Relaxed structures from a DFT study of interstitial O in amorphous In-Ga-Zn oxide (In:Ga:Zn = 1:1:4)

They can include metastable forms and reference structures, such as a clean host or a free molecule. Learned potentials proposed many of the starting structures, and made any amorphous part.

A periodic cell (Ga12In12O85Zn48), relaxed in r2SCAN:
157
Lattice="12.4607 0 0 0 12.4607 0 0 0 12.4607" pbc="T T T"
O 2.044 2.26 0.024
Zn 3.936 2.932 0.006
Zn 5.851 12.043 0.04
Zn 2.296 0.355 0.112
O 7.533 7.747 0.11
O 2.711 9.758 0.099
Zn 9.386 10.429 0.149
O 7.842 11.628 0.332
Zn 6.945 2.725 0.543
Zn 7.705 5.804 0.457
O 11.517 1.438 0.578
O 3.364 4.755 0.608
In 2.222 7.837 0.613
O 4.123 0.043 0.789
Ga 4.574 6.078 1.044
In 0.167 2.998 1.243
O 0.387 8.526 1.215
O 5.518 9.887 1.434
Ga 11.8 12.315 1.4
O 8.544 1.937 1.48
O 5.289 2.832 1.521
Zn 3.721 10.709 1.45
O 1.14 11.786 1.518
O 10.664 3.962 1.62
O 0.835 5.887 1.588
Ga 10.671 5.859 1.708
O 10.005 9.289 1.668
O 6.143 5.653 1.793
Zn 8.404 8.265 1.803
O 8.906 6.326 1.966
Zn 8.086 0.161 2.103
O 3.55 7.213 2.159
Zn 4.68 1.109 2.323
Zn 2.994 3.828 2.347
O 1.088 4.646 2.372
Zn 5.077 8.47 2.719
O 3.037 1.98 2.882
O 6.224 0.209 3.117
In 9.384 3.018 3.091
Zn 0.406 7.8 3.111
O 11.295 12.026 3.104
Zn 5.801 3.881 3.243
Zn 7.416 6.145 3.209
O 7.087 8.568 3.216
O 3.095 10.448 3.226
Ga 1.317 10.961 3.243
Zn 6.732 10.598 3.293
O 11.312 6.467 3.44
O 0.222 2.478 3.471
In 10.53 10.105 3.544
O 8.599 11.264 3.488
O 7.703 4.145 3.585
O 4.006 4.733 3.679
O 0.18 9.648 3.781
Ga 3.411 6.442 4.127
Ga 1.814 1.717 4.176
In 12.372 4.729 4.261
O 1.578 6.709 4.338
Zn 11.559 0.975 4.364
O 4.793 7.599 4.415
O 1.405 12.393 4.533
O 9.592 1.469 4.563
O 10.42 4.047 4.726
Zn 5.866 1.149 4.837
Zn 3.966 10.969 4.834
O 8.077 6.661 4.949
Zn 10.065 7.048 5.006
O 5.621 3.024 5.143
O 5.856 10.266 5.067
Zn 8.619 12.32 5.139
Zn 8.556 4.801 5.282
In 6.543 8.228 5.336
O 10.45 8.923 5.306
Zn 3.817 3.753 5.569
O 2.253 2.614 5.7
O 4.39 0.226 5.796
O 3.424 5.685 6.107
O 11.955 1.335 6.231
O 2.662 10.481 6.21
O 7.139 0.576 6.346
O 0.464 4.837 6.285
Zn 1.584 6.434 6.329
Ga 1.407 11.837 6.348
In 10.155 2.543 6.405
Zn 5.888 11.542 6.564
Zn 12.09 9.11 6.671
O 12.34 10.984 6.728
O 9.323 11.403 6.735
O 8.473 3.675 6.776
O 10.026 6.287 6.875
Zn 9.325 9.501 6.883
In 6.495 3.322 7.131
O 6.372 5.475 7.143
O 7.708 8.428 7.099
O 4.909 7.979 7.222
In 0.859 2.677 7.295
Ga 4.709 6.164 7.335
Zn 3.797 1.138 7.441
O 1.253 8.015 7.439
Zn 8.056 6.389 7.493
Zn 11.016 12.159 7.54
O 4.385 3.094 7.613
Zn 11.503 5.233 7.598
In 3.258 9.175 7.588
O 1.863 0.57 7.738
Zn 8.254 0.147 7.969
O 11.405 3.372 8.011
O 9.794 1.294 8.134
O 5.2 10.517 8.069
O 10.729 8.903 8.178
Zn 6.306 8.873 8.372
Zn 10.235 7.162 8.753
O 1.854 3.413 9.033
O 3.931 5.737 8.978
O 4.946 0.75 9.082
Ga 3.598 3.911 9.093
O 7.023 3.102 9.195
O 11.905 6.252 9.331
O 11.51 11.641 9.414
Zn 0.876 12.435 9.38
Ga 10.604 2.354 9.481
O 8.611 6.313 9.47
Ga 5.694 11.575 9.493
O 7.504 11.827 9.532
In 0.929 7.743 9.594
O 2.968 8.799 9.605
Zn 10.967 9.888 9.871
O 12.283 1.601 10.008
Ga 5.772 2.103 10.071
Zn 8.234 4.397 10.092
O 6.53 8.421 10.138
Zn 3.808 7.052 10.352
O 10.102 3.849 10.495
O 4.395 3.216 10.618
Zn 1.147 2.771 10.736
Zn 8.315 7.846 10.713
Zn 3.152 10.389 10.771
O 0.025 9.06 10.886
O 9.652 1.365 10.978
Zn 11.323 5.28 10.978
O 1.793 11.775 10.967
Zn 11.235 0.236 11.113
Zn 8.13 0.29 11.122
O 5.094 10.815 11.074
O 1.971 6.781 11.203
O 9.71 9.132 11.177
O 6.441 1.321 11.618
O 0.209 4.094 11.833
In 5.88 8.945 12.018
O 7.897 4.133 12.066
O 4.519 7.315 12.11
Zn 1.639 5.222 12.239
Zn 9.684 2.852 12.348
Zn 0.735 10.332 12.258
O 10.866 6.457 12.447
Zn 11.247 8.342 12.448
O 11.274 11.236 12.451

A periodic cell (Ga12In12O85Zn48), relaxed in HSE06:
157
Lattice="12.4607 0 0 0 12.4607 0 0 0 12.4607" pbc="T T T"
O 2.038 2.259 0.034
O 10.883 6.447 0.002
Zn 5.849 12.036 0.025
Zn 2.299 0.353 0.122
O 7.536 7.749 0.1
O 2.706 9.757 0.097
Zn 9.401 10.436 0.156
O 7.85 11.639 0.331
Zn 6.939 2.728 0.54
Zn 7.701 5.811 0.461
O 11.522 1.443 0.595
O 3.361 4.752 0.614
In 2.225 7.853 0.618
O 4.127 0.029 0.793
Ga 4.572 6.075 1.023
In 0.159 3.001 1.245
O 0.397 8.512 1.218
O 5.514 9.854 1.397
Ga 11.806 12.319 1.403
O 8.541 1.949 1.486
O 5.284 2.834 1.518
Zn 3.733 10.69 1.454
O 1.138 11.793 1.522
O 0.84 5.852 1.616
O 10.67 3.963 1.654
Ga 10.678 5.856 1.719
O 10.005 9.298 1.68
O 6.14 5.675 1.782
Zn 8.412 8.261 1.792
O 8.915 6.328 1.965
Zn 8.076 0.168 2.1
O 3.566 7.224 2.128
Zn 4.673 1.108 2.314
Zn 2.987 3.829 2.355
O 1.076 4.643 2.385
Zn 5.138 8.434 2.69
O 3.041 1.985 2.906
O 6.222 0.217 3.125
In 9.369 3.016 3.095
Zn 0.419 7.807 3.12
O 11.299 12.027 3.102
Zn 7.43 6.119 3.202
O 7.12 8.605 3.218
O 3.082 10.468 3.224
Ga 1.311 10.972 3.242
Zn 5.786 3.869 3.252
Zn 6.749 10.619 3.328
O 0.222 2.479 3.478
O 11.326 6.446 3.451
In 10.535 10.112 3.539
O 8.614 11.277 3.491
O 7.691 4.135 3.58
O 4.004 4.735 3.677
O 0.171 9.664 3.767
Ga 3.439 6.449 4.12
Ga 1.811 1.716 4.185
In 12.33 4.681 4.249
O 1.638 6.787 4.332
Zn 11.554 0.979 4.363
O 4.87 7.54 4.38
O 1.4 12.397 4.543
O 9.594 1.477 4.562
O 10.395 4.033 4.729
Zn 3.951 10.954 4.84
Zn 5.866 1.145 4.867
O 8.085 6.653 4.94
Zn 10.068 7.051 5.015
O 5.838 10.244 5.063
Zn 8.633 12.321 5.145
O 5.616 3.024 5.16
Zn 8.539 4.79 5.285
In 6.572 8.228 5.31
O 10.45 8.929 5.294
Zn 3.805 3.753 5.571
O 2.231 2.623 5.706
O 4.381 0.217 5.802
O 3.431 5.686 6.101
O 11.941 1.337 6.237
O 0.448 4.859 6.239
O 2.663 10.477 6.233
O 7.137 0.527 6.335
Zn 1.586 6.443 6.289
In 10.145 2.539 6.408
Ga 1.413 11.834 6.351
Zn 5.867 11.518 6.559
Zn 12.088 9.118 6.688
O 9.337 11.404 6.741
O 8.449 3.644 6.76
O 12.357 10.984 6.751
O 10.02 6.278 6.881
Zn 9.329 9.501 6.878
In 6.476 3.36 7.143
O 7.694 8.436 7.077
O 6.367 5.494 7.154
O 4.875 7.979 7.231
In 0.852 2.656 7.297
Ga 4.698 6.168 7.335
Zn 3.799 1.127 7.451
Zn 8.052 6.413 7.506
O 1.249 8.001 7.453
Zn 11.019 12.16 7.544
O 4.383 3.091 7.618
Zn 11.516 5.229 7.586
In 3.231 9.159 7.595
O 1.857 0.57 7.737
Zn 8.259 0.149 7.959
O 11.411 3.368 7.995
O 9.79 1.308 8.135
O 5.189 10.519 8.079
O 10.721 8.902 8.181
Zn 6.283 8.872 8.353
Zn 10.252 7.15 8.744
O 1.849 3.399 9.025
O 3.921 5.724 8.973
O 4.947 0.747 9.087
Ga 3.587 3.904 9.087
O 6.999 3.121 9.195
O 11.916 6.247 9.33
O 11.508 11.647 9.42
Zn 0.873 12.433 9.385
Ga 10.605 2.356 9.477
O 8.614 6.33 9.473
Ga 5.699 11.574 9.492
O 7.499 11.849 9.527
In 0.928 7.735 9.602
O 2.951 8.794 9.603
Zn 10.977 9.888 9.87
O 12.278 1.605 10.005
Ga 5.763 2.104 10.065
Zn 8.23 4.406 10.096
O 6.571 8.488 10.127
Zn 3.779 7.038 10.347
O 10.1 3.849 10.482
O 4.382 3.209 10.61
Zn 1.139 2.772 10.74
Zn 8.326 7.872 10.711
Zn 3.157 10.386 10.774
O 0.035 9.055 10.878
O 9.652 1.369 10.978
Zn 11.324 5.273 10.984
O 1.796 11.776 10.968
Zn 11.233 0.245 11.115
Zn 8.121 0.303 11.121
O 5.095 10.813 11.065
O 1.961 6.789 11.226
O 9.731 9.137 11.188
O 6.432 1.328 11.612
O 0.213 4.092 11.845
In 5.881 8.929 11.997
O 7.902 4.137 12.069
O 4.551 7.287 12.074
Zn 0.738 10.341 12.245
Zn 9.668 2.85 12.343
Zn 1.628 5.232 12.268
Zn 11.259 8.334 12.446
Zn 3.927 2.937 12.459
O 11.285 11.248 12.453

A periodic cell (Ga12In12O85Zn48, charge -1, net moment 1 μB), relaxed in r2SCAN:
157
Lattice="12.4607 0 0 0 12.4607 0 0 0 12.4607" pbc="T T T"
Zn 3.833 3.112 0.027
O 10.729 6.364 0
Zn 11.3 8.197 0.013
O 2.563 9.906 0.048
O 11.292 11.238 0.011
Zn 5.854 12.032 -0.001
O 1.999 2.348 0.058
O 7.525 7.736 0.077
Zn 9.426 10.379 0.109
Zn 2.299 0.478 0.243
O 7.864 11.565 0.296
Zn 1.205 5.554 0.382
Zn 7.65 5.793 0.439
In 2.429 7.947 0.426
Zn 6.92 2.707 0.52
O 11.511 1.421 0.57
O 3.21 4.862 0.704
O 4.153 0.073 0.781
Ga 4.505 6.069 1.126
O 0.581 7.392 1.158
In 0.151 2.977 1.275
O 5.482 9.867 1.364
Zn 3.721 10.749 1.388
Ga 11.814 12.323 1.436
O 8.505 1.891 1.461
O 5.265 2.868 1.478
O 10.559 3.895 1.609
O 10.104 9.163 1.578
O 1.161 11.907 1.602
Ga 10.538 5.781 1.736
O 6.112 5.654 1.778
Zn 8.413 8.247 1.761
O 8.815 6.308 1.988
Zn 8.093 0.108 2.061
O 3.541 7.294 2.18
Zn 4.689 1.153 2.305
O 0.982 4.605 2.329
Zn 2.803 3.865 2.427
Zn 5.093 8.473 2.704
O 3.035 1.978 2.894
O 6.226 0.198 3.094
In 9.324 2.949 3.097
Zn 0.503 7.64 3.1
O 11.245 11.971 3.11
Zn 5.749 3.848 3.223
Zn 7.333 6.116 3.226
O 7.114 8.6 3.166
O 3.144 10.417 3.165
Ga 1.374 10.941 3.216
Zn 6.724 10.603 3.252
O 11.307 6.385 3.401
O 0.209 9.55 3.355
O 8.614 11.199 3.432
O 0.146 2.325 3.479
In 10.564 10.023 3.474
O 7.655 4.109 3.584
O 3.989 4.72 3.667
Ga 1.783 1.648 4.149
In 12.377 4.6 4.188
Ga 3.455 6.432 4.171
Zn 11.527 0.883 4.404
O 1.641 6.72 4.374
O 4.938 7.473 4.37
O 1.409 12.323 4.537
O 9.555 1.419 4.565
O 10.393 3.995 4.707
Zn 5.863 1.116 4.835
Zn 3.985 10.897 4.813
O 8.108 6.652 4.914
Zn 10.11 7.009 4.974
O 5.877 10.236 5.025
O 5.588 2.989 5.142
Zn 8.635 12.237 5.102
Zn 8.558 4.785 5.254
In 6.607 8.229 5.304
O 10.522 8.889 5.257
O 2.174 2.642 5.633
Zn 3.779 3.721 5.557
O 4.387 0.166 5.787
O 2.628 10.301 6.047
O 3.423 5.664 6.112
O 0.427 4.827 6.229
O 7.162 0.511 6.298
O 11.892 1.29 6.263
Zn 1.569 6.411 6.338
Ga 1.476 11.714 6.345
In 10.11 2.511 6.401
Zn 5.912 11.499 6.533
O 12.333 10.947 6.632
O 9.357 11.368 6.718
O 8.439 3.671 6.762
Zn 12.162 9.078 6.801
Zn 9.378 9.465 6.831
O 10.026 6.285 6.859
In 6.454 3.352 7.124
O 6.357 5.5 7.107
O 7.734 8.414 7.074
O 4.843 8.01 7.233
In 0.831 2.647 7.277
Ga 4.694 6.199 7.329
Zn 3.819 1.085 7.437
Zn 8.062 6.369 7.468
O 1.237 7.954 7.508
Zn 11.06 12.145 7.53
O 1.864 0.607 7.616
O 4.352 3.05 7.594
Zn 11.499 5.22 7.568
In 3.213 9.272 7.71
Zn 8.26 0.088 7.94
O 11.375 3.363 7.985
O 5.267 10.505 8.041
O 9.773 1.266 8.14
O 10.728 8.888 8.189
Zn 6.296 8.838 8.332
Zn 10.232 7.141 8.746
O 2.355 10.875 8.85
O 1.817 3.42 9.015
O 3.978 5.665 8.966
O 4.952 0.744 9.08
Ga 3.57 3.862 9.081
O 6.974 3.119 9.187
O 11.879 6.229 9.337
Zn 0.99 12.364 9.326
O 8.603 6.284 9.447
O 11.568 11.615 9.422
Ga 10.61 2.325 9.466
Ga 5.691 11.56 9.477
O 7.505 11.807 9.522
In 0.97 7.644 9.672
O 2.997 8.608 9.737
Zn 10.987 9.87 9.877
O 12.323 1.625 9.968
Ga 5.752 2.097 10.086
Zn 8.22 4.376 10.083
O 6.572 8.43 10.103
Zn 3.771 6.857 10.406
O 10.081 3.811 10.478
O 4.364 3.202 10.63
Zn 3.055 10.509 10.644
Zn 8.33 7.821 10.69
Zn 1.09 2.902 10.775
O 9.685 1.33 10.981
Zn 11.296 5.241 10.965
O 0.02 8.973 11.002
O 5.045 10.81 11.049
Zn 8.163 0.258 11.098
Zn 11.332 0.276 11.113
O 9.73 9.093 11.139
O 1.682 11.984 11.136
O 1.951 6.616 11.245
O 6.476 1.293 11.594
O 0.187 4.204 11.931
In 5.88 8.943 11.956
Zn 0.677 10.535 12.002
O 7.872 4.123 12.051
O 4.5 7.316 12.137
Zn 9.682 2.826 12.352

A periodic cell (Ga12In12O85Zn48, charge -1, net moment 1 μB), relaxed in HSE06:
157
Lattice="12.4607 0 0 0 12.4607 0 0 0 12.4607" pbc="T T T"
Zn 3.819 3.118 0.023
O 10.757 6.361 0.017
O 11.307 11.246 0.015
Zn 5.852 12.02 -0.001
O 1.992 2.344 0.072
O 7.519 7.732 0.064
O 2.551 9.889 0.051
Zn 9.438 10.394 0.114
Zn 2.296 0.471 0.248
O 7.874 11.583 0.3
Zn 1.194 5.559 0.39
Zn 7.646 5.794 0.441
In 2.443 7.938 0.422
Zn 6.909 2.707 0.52
O 11.52 1.417 0.596
O 3.202 4.86 0.714
O 4.15 0.05 0.786
Ga 4.504 6.061 1.109
O 0.612 7.387 1.165
In 0.144 2.978 1.274
O 5.472 9.839 1.322
Zn 3.718 10.723 1.393
Ga 11.83 12.317 1.445
O 8.493 1.907 1.474
O 5.255 2.865 1.479
O 10.554 3.897 1.627
O 10.097 9.173 1.582
O 1.168 11.912 1.616
Ga 10.544 5.78 1.746
Zn 8.413 8.24 1.746
O 6.111 5.661 1.761
O 8.821 6.308 1.982
Zn 8.087 0.119 2.062
O 3.576 7.304 2.158
Zn 4.673 1.146 2.294
O 0.965 4.584 2.35
Zn 2.793 3.868 2.439
Zn 5.151 8.444 2.677
O 3.039 1.986 2.929
O 6.219 0.205 3.103
In 9.31 2.95 3.101
Zn 0.527 7.643 3.1
O 11.255 11.962 3.113
Zn 5.732 3.83 3.232
Zn 7.342 6.085 3.218
O 7.141 8.642 3.162
O 3.133 10.431 3.172
Ga 1.368 10.945 3.224
Zn 6.742 10.632 3.294
O 11.32 6.37 3.405
O 0.204 9.557 3.353
O 8.629 11.219 3.438
O 0.148 2.32 3.494
In 10.569 10.024 3.465
O 7.642 4.098 3.582
O 3.986 4.721 3.668
Ga 1.781 1.644 4.168
In 12.337 4.559 4.177
Ga 3.497 6.439 4.17
O 5.02 7.417 4.341
Zn 11.523 0.883 4.404
O 1.717 6.815 4.375
O 9.562 1.429 4.565
O 1.411 12.321 4.555
O 10.371 3.985 4.706
Zn 3.97 10.889 4.819
Zn 5.864 1.111 4.86
O 8.118 6.642 4.902
Zn 10.115 7.009 4.976
O 5.862 10.213 5.027
Zn 8.65 12.244 5.112
O 5.584 2.986 5.16
O 10.502 8.895 5.234
Zn 8.541 4.771 5.258
In 6.646 8.231 5.27
Zn 3.769 3.718 5.559
O 2.164 2.634 5.657
O 4.384 0.158 5.796
O 3.44 5.661 6.107
O 2.635 10.304 6.078
O 0.417 4.859 6.177
O 7.16 0.473 6.295
O 11.886 1.284 6.272
Zn 1.58 6.418 6.298
In 10.112 2.51 6.403
Ga 1.477 11.712 6.36
Zn 5.894 11.478 6.53
O 8.422 3.635 6.745
O 12.341 10.944 6.652
O 9.367 11.374 6.728
Zn 12.173 9.081 6.823
Zn 9.388 9.47 6.821
O 10.026 6.276 6.86
O 7.728 8.425 7.05
In 6.445 3.37 7.134
O 6.366 5.502 7.119
O 4.83 7.993 7.243
In 0.832 2.61 7.291
Ga 4.698 6.186 7.332
Zn 3.817 1.082 7.442
Zn 8.062 6.392 7.472
O 1.236 7.941 7.513
Zn 11.059 12.147 7.536
O 1.867 0.584 7.645
O 4.358 3.045 7.604
Zn 11.521 5.216 7.55
In 3.203 9.222 7.696
Zn 8.269 0.101 7.936
O 11.393 3.358 7.964
O 9.77 1.29 8.144
O 5.259 10.504 8.053
O 10.723 8.888 8.187
Zn 6.286 8.836 8.313
Zn 10.249 7.127 8.733
O 2.325 10.84 8.831
O 1.818 3.402 9.012
O 3.981 5.649 8.963
O 4.955 0.734 9.085
Ga 3.566 3.855 9.079
O 6.953 3.128 9.189
O 11.891 6.228 9.332
O 8.602 6.308 9.444
O 11.543 11.631 9.44
Zn 0.946 12.388 9.361
Ga 10.606 2.341 9.464
Ga 5.713 11.559 9.473
O 7.514 11.829 9.521
In 0.967 7.641 9.679
O 2.963 8.618 9.715
Zn 10.981 9.873 9.873
O 12.301 1.646 9.984
Ga 5.74 2.094 10.082
Zn 8.209 4.388 10.078
O 6.584 8.476 10.093
Zn 3.74 6.862 10.384
O 10.074 3.833 10.45
O 4.352 3.193 10.626
Zn 8.325 7.845 10.683
Zn 3.098 10.533 10.671
Zn 1.087 2.906 10.783
O 9.674 1.361 10.993
Zn 11.301 5.241 10.966
O 0.013 8.971 10.987
O 5.063 10.811 11.04
Zn 8.153 0.282 11.105
Zn 11.311 0.303 11.137
O 9.731 9.103 11.147
O 1.698 11.98 11.129
O 1.941 6.624 11.249
O 6.459 1.296 11.593
O 0.183 4.201 11.943
In 5.869 8.919 11.939
Zn 0.683 10.534 11.98
O 7.875 4.122 12.051
O 4.502 7.295 12.11
Zn 9.653 2.858 12.349
Zn 11.286 8.202 12.459

A periodic cell (Ga12In12O85Zn48, charge -2), relaxed in r2SCAN:
157
Lattice="12.4607 0 0 0 12.4607 0 0 0 12.4607" pbc="T T T"
O 1.984 2.315 0.041
Zn 3.808 3.1 0.036
O 10.74 6.364 0.015
O 7.521 7.741 0.068
Zn 11.314 8.196 0.053
O 2.536 9.878 0.072
Zn 9.399 10.394 0.07
Zn 2.316 0.442 0.153
O 7.845 11.58 0.268
Zn 1.194 5.551 0.406
Zn 7.659 5.809 0.438
Zn 6.91 2.733 0.502
In 2.46 7.923 0.47
O 11.481 1.455 0.554
O 3.211 4.843 0.737
O 4.139 0.065 0.781
Ga 4.518 6.034 1.169
O 0.602 7.374 1.197
In 0.165 2.971 1.277
O 5.47 9.865 1.349
O 8.498 1.919 1.433
Zn 3.706 10.736 1.384
Ga 11.804 12.347 1.39
O 5.26 2.864 1.473
O 10.101 9.177 1.504
O 1.147 11.91 1.549
O 10.567 3.9 1.62
Ga 10.546 5.782 1.75
Zn 8.421 8.25 1.75
O 6.137 5.622 1.786
Zn 8.061 0.147 2.022
O 8.821 6.315 2.003
O 3.578 7.286 2.213
Zn 4.663 1.154 2.299
O 0.981 4.597 2.349
Zn 2.801 3.881 2.465
Zn 5.144 8.457 2.699
O 3.027 1.992 2.902
O 6.2 0.222 3.083
In 9.334 2.935 3.09
Zn 0.52 7.653 3.138
O 7.136 8.637 3.145
O 11.25 11.99 3.067
Zn 5.754 3.826 3.227
Zn 7.328 6.092 3.237
O 3.108 10.431 3.161
Zn 6.718 10.634 3.239
Ga 1.336 10.955 3.19
O 0.169 9.562 3.318
O 11.323 6.377 3.413
In 10.52 10.057 3.396
O 8.588 11.272 3.366
O 0.139 2.317 3.476
O 7.66 4.076 3.578
O 4.013 4.733 3.672
Ga 1.778 1.652 4.158
In 12.367 4.586 4.198
Ga 3.507 6.451 4.207
Zn 11.526 0.865 4.4
O 1.694 6.761 4.395
O 5.021 7.457 4.374
O 1.405 12.326 4.525
O 9.557 1.413 4.561
O 10.382 3.993 4.706
Zn 5.861 1.119 4.838
Zn 3.97 10.876 4.807
O 8.063 6.6 4.934
Zn 10.084 7.005 4.945
O 10.014 8.9 4.977
O 5.878 10.251 5.013
Zn 8.629 12.222 5.088
O 5.593 2.994 5.158
Zn 8.534 4.755 5.256
In 6.698 8.274 5.288
O 2.166 2.662 5.63
Zn 3.783 3.727 5.566
O 4.374 0.176 5.772
O 3.466 5.662 6.118
O 2.672 10.319 6.104
O 0.436 4.836 6.219
O 7.149 0.486 6.29
O 11.886 1.306 6.251
Zn 1.59 6.402 6.343
Ga 1.485 11.715 6.347
In 10.114 2.521 6.393
O 12.292 10.975 6.514
Zn 5.873 11.497 6.538
O 9.359 11.381 6.706
O 8.435 3.657 6.77
O 10.057 6.317 6.847
Zn 9.538 9.465 6.769
In 6.45 3.37 7.145
O 7.781 8.457 7.091
O 6.385 5.507 7.164
O 4.868 8.024 7.226
In 0.836 2.611 7.3
Ga 4.721 6.22 7.348
Zn 3.806 1.092 7.423
Zn 8.088 6.419 7.456
Zn 11.049 12.171 7.483
O 1.868 0.607 7.62
O 4.349 3.043 7.6
Zn 11.534 5.247 7.575
O 1.416 7.831 7.628
Zn 0.194 9.439 7.562
In 3.227 9.257 7.793
Zn 8.264 0.078 7.926
O 11.379 3.382 7.973
O 9.754 1.292 8.13
O 5.201 10.525 8.064
O 10.834 8.927 8.188
Zn 6.309 8.859 8.313
Zn 10.298 7.178 8.726
O 1.654 10.374 8.754
O 1.806 3.433 9.02
O 4.012 5.64 8.975
O 4.936 0.749 9.082
Ga 3.562 3.858 9.082
O 6.968 3.13 9.205
Zn 0.961 12.203 9.259
O 8.656 6.305 9.431
O 11.925 6.256 9.357
O 11.473 11.621 9.386
Ga 10.603 2.349 9.451
Ga 5.676 11.568 9.495
O 7.488 11.814 9.508
In 1.079 7.647 9.756
O 3.216 8.541 9.824
O 12.297 1.626 9.949
Zn 10.969 9.876 9.926
Ga 5.736 2.104 10.087
Zn 8.231 4.401 10.073
O 6.579 8.445 10.089
Zn 3.858 6.797 10.449
O 10.088 3.831 10.479
O 4.346 3.199 10.639
Zn 2.971 10.374 10.578
Zn 8.323 7.816 10.673
Zn 1.066 2.885 10.765
O 9.659 1.351 10.964
Zn 11.314 5.261 10.96
O 5.01 10.809 11.045
O 1.761 11.923 11.039
Zn 8.142 0.278 11.08
Zn 11.303 0.287 11.059
O 0.011 8.95 11.05
O 9.696 9.1 11.122
O 2.001 6.583 11.303
O 6.455 1.298 11.594
O 0.189 4.199 11.937
In 5.857 8.938 11.933
O 7.866 4.145 12.038
Zn 0.687 10.541 11.999
O 4.545 7.271 12.19
Zn 9.697 2.831 12.345
O 11.288 11.266 12.42
Zn 5.831 12.023 12.448

A periodic cell (Ga12In12O85Zn48, charge -2), relaxed in HSE06:
157
Lattice="12.4607 0 0 0 12.4607 0 0 0 12.4607" pbc="T T T"
Zn 3.796 3.107 0.033
O 10.78 6.359 0.036
O 7.51 7.735 0.049
Zn 11.28 8.206 0.027
O 1.978 2.309 0.056
O 2.531 9.86 0.071
Zn 9.405 10.415 0.071
Zn 2.313 0.435 0.16
O 7.847 11.597 0.27
Zn 1.178 5.559 0.42
Zn 7.652 5.807 0.438
Zn 6.901 2.732 0.501
In 2.481 7.912 0.464
O 11.483 1.463 0.575
O 3.203 4.842 0.748
O 4.134 0.048 0.786
Ga 4.519 6.023 1.161
O 0.644 7.371 1.208
In 0.159 2.976 1.28
O 5.457 9.833 1.303
O 8.493 1.933 1.444
Zn 3.707 10.713 1.384
Ga 11.804 12.351 1.392
O 5.252 2.862 1.474
O 10.091 9.191 1.505
O 1.138 11.905 1.549
O 10.568 3.905 1.649
Zn 8.417 8.244 1.726
O 6.137 5.622 1.773
Ga 10.552 5.783 1.763
Zn 8.051 0.157 2.02
O 8.826 6.318 1.991
O 3.616 7.296 2.195
Zn 4.647 1.15 2.289
O 0.966 4.582 2.371
Zn 2.793 3.886 2.479
Zn 5.199 8.433 2.672
O 3.033 2.003 2.94
O 6.194 0.231 3.091
In 9.321 2.939 3.095
Zn 0.548 7.662 3.14
O 7.161 8.682 3.134
O 11.255 11.985 3.066
Zn 5.738 3.812 3.239
Zn 7.342 6.061 3.228
O 3.094 10.451 3.161
Ga 1.325 10.962 3.19
O 0.16 9.572 3.316
Zn 6.735 10.665 3.279
O 11.335 6.371 3.418
In 10.522 10.06 3.388
O 8.602 11.293 3.373
O 0.14 2.315 3.485
O 7.649 4.067 3.58
O 4.011 4.739 3.674
Ga 1.773 1.655 4.176
In 12.328 4.555 4.19
Ga 3.553 6.465 4.211
O 5.106 7.406 4.349
Zn 11.521 0.87 4.397
O 1.777 6.873 4.401
O 1.403 12.329 4.531
O 9.563 1.427 4.561
O 10.364 3.985 4.709
Zn 3.953 10.857 4.814
Zn 5.856 1.114 4.864
O 8.086 6.596 4.916
Zn 10.097 7.014 4.952
O 10.014 8.911 4.967
O 5.863 10.225 5.01
Zn 8.643 12.234 5.096
O 5.584 2.992 5.172
In 6.749 8.276 5.247
Zn 8.526 4.749 5.263
Zn 3.768 3.724 5.572
O 2.144 2.661 5.655
O 4.368 0.162 5.78
O 3.481 5.661 6.114
O 2.668 10.315 6.126
O 0.423 4.894 6.165
O 7.145 0.449 6.284
O 11.875 1.301 6.258
Zn 1.605 6.431 6.308
Ga 1.484 11.708 6.345
In 10.112 2.522 6.396
O 12.3 10.972 6.523
Zn 5.859 11.473 6.53
O 9.369 11.388 6.714
O 8.415 3.627 6.753
Zn 9.547 9.473 6.764
O 10.054 6.313 6.853
O 7.769 8.462 7.065
In 6.437 3.395 7.152
O 6.388 5.518 7.167
O 4.83 8.015 7.25
In 0.831 2.568 7.323
Zn 3.806 1.077 7.432
Ga 4.719 6.216 7.351
Zn 8.088 6.44 7.466
Zn 11.052 12.172 7.486
O 1.863 0.591 7.625
O 4.354 3.032 7.605
Zn 11.557 5.246 7.559
O 1.409 7.825 7.645
Zn 0.197 9.429 7.554
In 3.211 9.246 7.805
Zn 8.269 0.088 7.922
O 11.395 3.38 7.952
O 9.75 1.312 8.132
O 5.193 10.524 8.068
O 10.832 8.928 8.19
Zn 6.289 8.854 8.289
Zn 10.314 7.168 8.716
O 1.657 10.354 8.77
O 1.81 3.41 9.017
O 4.019 5.616 8.972
O 4.935 0.742 9.087
Ga 3.559 3.843 9.077
O 6.947 3.141 9.203
Zn 0.965 12.173 9.265
Ga 10.602 2.357 9.447
O 8.654 6.325 9.433
O 11.933 6.255 9.358
O 11.475 11.629 9.39
Ga 5.681 11.563 9.491
O 7.483 11.836 9.505
In 1.075 7.65 9.764
O 3.204 8.529 9.828
O 12.287 1.64 9.948
Zn 10.976 9.879 9.921
Ga 5.727 2.101 10.081
Zn 8.226 4.407 10.072
O 6.599 8.507 10.076
Zn 3.827 6.776 10.439
O 10.085 3.839 10.46
O 4.336 3.189 10.636
Zn 2.972 10.367 10.586
Zn 8.319 7.844 10.664
Zn 1.063 2.881 10.774
O 9.657 1.361 10.967
Zn 11.319 5.255 10.963
O 0.011 8.949 11.047
O 5.007 10.806 11.033
O 1.754 11.917 11.047
Zn 8.13 0.297 11.08
Zn 11.301 0.301 11.058
O 9.707 9.108 11.132
O 1.989 6.587 11.306
O 6.441 1.302 11.591
O 0.19 4.196 11.95
In 5.838 8.915 11.908
O 7.872 4.141 12.037
Zn 0.686 10.536 12.008
O 4.551 7.241 12.167
Zn 9.68 2.834 12.344
O 11.289 11.281 12.421
Zn 5.82 12.011 12.434
